Relaxed surfaces of K2Ni9In2Sn5 (P-3m1)

Miller indices refer to the conventional cell with roughly a = 5.2 Å, c = 16.4 Å. A slab's termination, or an adsorbate's site, needn't be the most stable one. Unless it was free, the lattice is the bulk crystal's, which may come from another functional.

A (0001) slab (2 In, 2 K, 9 Ni and 5 Sn atoms, net moment 0.4 μB), relaxed in r2SCAN+rVV10:
18
Lattice="5.2446 0 0 -2.6223 4.542 0 0 0 27.7289" pbc="T T F"
K 0 3.028 7.703
Sn 2.622 1.514 9.595
Sn 0 0 9.687
In 0 3.028 11.681
Ni 1.351 0.78 11.762
Ni 3.893 0.78 11.762
Ni 2.622 2.982 11.762
Sn 0 0 13.864
Ni 2.622 0 13.864
Ni -1.311 2.271 13.864
Ni 1.311 2.271 13.864
In 2.622 1.514 16.048
Ni 0 1.56 15.967
Ni -1.271 3.762 15.967
Ni 1.271 3.762 15.967
Sn 0 0 18.042
Sn 0 3.028 18.134
K 2.622 1.514 20.026
